Relaxed surfaces of HfSc2Zr6N9 (P-31m)

Miller indices refer to the conventional cell with roughly a = 5.6 Å, c = 7.9 Å. A slab's termination, or an adsorbate's site, needn't be the most stable one. Unless it was free, the lattice is the bulk crystal's, which may come from another functional.

A (11-22) slab (4 Hf, 36 N, 8 Sc and 24 Zr atoms), relaxed in RPBE:
72
Lattice="9.7493 0 0 0 9.7511 0 0 0 21.9509" pbc="T T F"
N 3.246 3.256 7.436
N 6.503 3.256 7.436
N 0 3.252 7.46
N 0 6.501 7.532
N 3.272 6.535 7.521
N 6.477 6.535 7.521
N 3.273 9.742 7.52
N 6.476 9.742 7.52
N 0 0.018 7.566
Zr 1.629 4.872 7.644
Zr 8.121 4.872 7.644
Sc 1.622 8.143 7.618
Sc 8.127 8.143 7.618
Zr 1.638 1.638 7.657
Zr 4.875 1.648 7.679
Zr 8.111 1.638 7.657
Zr 4.875 4.858 7.653
Hf 4.875 8.157 7.662
N 4.875 8.155 9.734
N 1.616 1.587 9.795
N 4.875 1.595 9.815
N 8.134 1.587 9.795
Zr 3.243 3.248 9.849
Zr 6.506 3.248 9.849
N 1.629 4.893 9.757
N 4.875 4.899 9.768
N 8.121 4.893 9.757
N 1.619 8.165 9.75
N 8.13 8.165 9.75
Zr 0 3.262 9.86
Zr 0 6.526 9.891
Zr 3.224 6.528 9.901
Zr 6.526 6.528 9.901
Hf 0 9.725 9.879
Sc 3.237 9.747 9.89
Sc 6.512 9.747 9.89
Zr 1.651 4.847 12.05
Zr 8.098 4.847 12.05
N 0 0.029 12.136
Sc 1.637 1.629 12.061
Sc 8.112 1.629 12.061
Hf 4.875 1.651 12.072
Zr 4.875 4.849 12.06
Zr 1.632 8.128 12.102
Zr 4.875 8.114 12.091
Zr 8.118 8.128 12.102
N 3.259 0.038 12.156
N 6.49 0.038 12.156
N 0 3.221 12.217
N 3.255 3.211 12.201
N 6.494 3.211 12.201
N 0 6.477 12.183
N 3.246 6.483 12.194
N 6.503 6.483 12.194
Hf 0 3.219 14.289
Sc 3.252 3.232 14.333
Sc 6.497 3.232 14.333
Zr 0 6.518 14.298
Zr 3.246 6.503 14.307
Zr 6.503 6.503 14.307
Zr 0 9.728 14.272
Zr 3.237 9.737 14.294
Zr 6.513 9.737 14.294
N 1.601 1.633 14.431
N 4.875 1.607 14.385
N 8.148 1.633 14.431
N 1.602 4.84 14.429
N 8.147 4.84 14.429
N 4.875 4.875 14.419
N 1.629 8.12 14.515
N 4.875 8.124 14.491
N 8.12 8.12 14.515

A (11-22) slab with H added as an adsorbate (1 H, 4 Hf, 36 N, 8 Sc and 24 Zr atoms), relaxed in RPBE with the first 36 atoms held:
73
Lattice="9.7493 0 0 0 9.7511 0 0 0 21.9509" pbc="T T F"
N 0 3.252 6.21
N 3.246 3.256 6.186
N 6.503 3.256 6.186
N 0 0.018 6.316
N 0 6.501 6.282
N 3.272 6.535 6.271
N 6.477 6.535 6.271
N 3.273 9.742 6.27
N 6.476 9.742 6.27
Zr 1.638 1.638 6.407
Zr 4.875 1.648 6.429
Zr 8.111 1.638 6.407
Zr 1.629 4.872 6.394
Zr 4.875 4.858 6.403
Zr 8.121 4.872 6.394
Sc 1.622 8.143 6.368
Sc 8.127 8.143 6.368
Hf 4.875 8.157 6.412
N 1.616 1.587 8.545
N 8.134 1.587 8.545
N 1.629 4.893 8.507
N 4.875 4.899 8.518
N 8.121 4.893 8.507
N 1.619 8.165 8.5
N 4.875 8.155 8.484
N 8.13 8.165 8.5
N 4.875 1.595 8.565
Zr 3.243 3.248 8.599
Zr 6.506 3.248 8.599
Zr 0 3.262 8.61
Zr 0 6.526 8.641
Hf 0 9.725 8.629
Sc 3.237 9.747 8.64
Sc 6.512 9.747 8.64
Zr 3.224 6.528 8.651
Zr 6.526 6.528 8.651
Sc 1.606 1.66 10.833
Hf 4.875 1.656 10.821
Sc 8.144 1.66 10.833
Zr 1.624 4.824 10.821
Zr 8.126 4.824 10.821
Zr 4.875 4.852 10.814
Zr 1.632 8.119 10.849
Zr 4.875 8.104 10.832
Zr 8.118 8.119 10.849
N 0 0.026 10.894
N 3.258 0.035 10.909
N 6.491 0.035 10.909
N 0 3.227 10.947
N 0 6.476 10.944
N 3.241 6.477 10.946
N 6.508 6.477 10.946
N 3.254 3.211 10.953
N 6.495 3.211 10.953
Zr 0 9.731 13.031
Zr 3.233 9.743 13.038
Zr 6.516 9.743 13.038
N 1.616 1.618 13.148
N 4.875 1.607 13.124
N 8.133 1.618 13.148
Sc 3.25 3.23 13.092
Sc 6.499 3.23 13.092
N 1.615 4.855 13.14
N 8.134 4.855 13.14
Zr 0 6.515 13.061
Zr 3.246 6.504 13.054
Zr 6.503 6.504 13.054
N 4.875 4.878 13.161
N 1.63 8.119 13.249
N 4.875 8.123 13.221
N 8.12 8.119 13.249
Hf 0 3.216 13.284
H 0 3.25 15.216

A (11-22) slab with H added as an adsorbate (1 H, 4 Hf, 36 N, 8 Sc and 24 Zr atoms), relaxed in RPBE with the first 36 atoms held:
73
Lattice="9.7493 0 0 0 9.7511 0 0 0 21.9509" pbc="T T F"
N 0 3.252 6.21
N 3.246 3.256 6.186
N 6.503 3.256 6.186
N 0 0.018 6.316
N 0 6.501 6.282
N 3.272 6.535 6.271
N 6.477 6.535 6.271
N 3.273 9.742 6.27
N 6.476 9.742 6.27
Zr 1.638 1.638 6.407
Zr 4.875 1.648 6.429
Zr 8.111 1.638 6.407
Zr 1.629 4.872 6.394
Zr 4.875 4.858 6.403
Zr 8.121 4.872 6.394
Sc 1.622 8.143 6.368
Sc 8.127 8.143 6.368
Hf 4.875 8.157 6.412
N 1.616 1.587 8.545
N 8.134 1.587 8.545
N 1.629 4.893 8.507
N 4.875 4.899 8.518
N 8.121 4.893 8.507
N 1.619 8.165 8.5
N 4.875 8.155 8.484
N 8.13 8.165 8.5
N 4.875 1.595 8.565
Zr 3.243 3.248 8.599
Zr 6.506 3.248 8.599
Zr 0 3.262 8.61
Zr 0 6.526 8.641
Hf 0 9.725 8.629
Sc 3.237 9.747 8.64
Sc 6.512 9.747 8.64
Zr 3.224 6.528 8.651
Zr 6.526 6.528 8.651
Sc 1.638 1.633 10.81
Hf 4.899 1.628 10.845
Sc 8.092 1.61 10.833
Zr 4.878 4.849 10.812
Zr 8.095 4.848 10.801
Zr 1.652 4.852 10.796
Zr 4.897 8.127 10.846
N 3.262 0.034 10.919
N 6.486 0.028 10.898
N 9.746 0.027 10.896
N 3.259 3.21 10.945
N 3.254 6.491 10.947
N 9.742 6.486 10.938
Zr 1.631 8.128 10.852
Zr 8.092 8.145 10.852
N 0 3.222 10.96
N 6.494 3.208 10.957
N 6.502 6.487 10.952
Hf 9.748 3.217 13.032
Zr 0.005 6.517 13.045
Zr 0.002 9.735 13.033
N 4.859 1.617 13.098
N 8.162 1.645 13.15
Sc 3.252 3.231 13.078
Sc 6.498 3.228 13.098
Zr 3.24 6.504 13.055
Zr 6.502 6.503 13.067
Zr 3.237 9.744 13.058
N 1.603 1.637 13.171
N 1.603 4.845 13.166
N 8.147 4.844 13.171
N 4.875 4.88 13.163
N 4.872 8.117 13.198
N 8.119 8.118 13.22
N 1.629 8.12 13.252
Zr 6.513 9.744 13.295
H 6.463 0.086 15.249
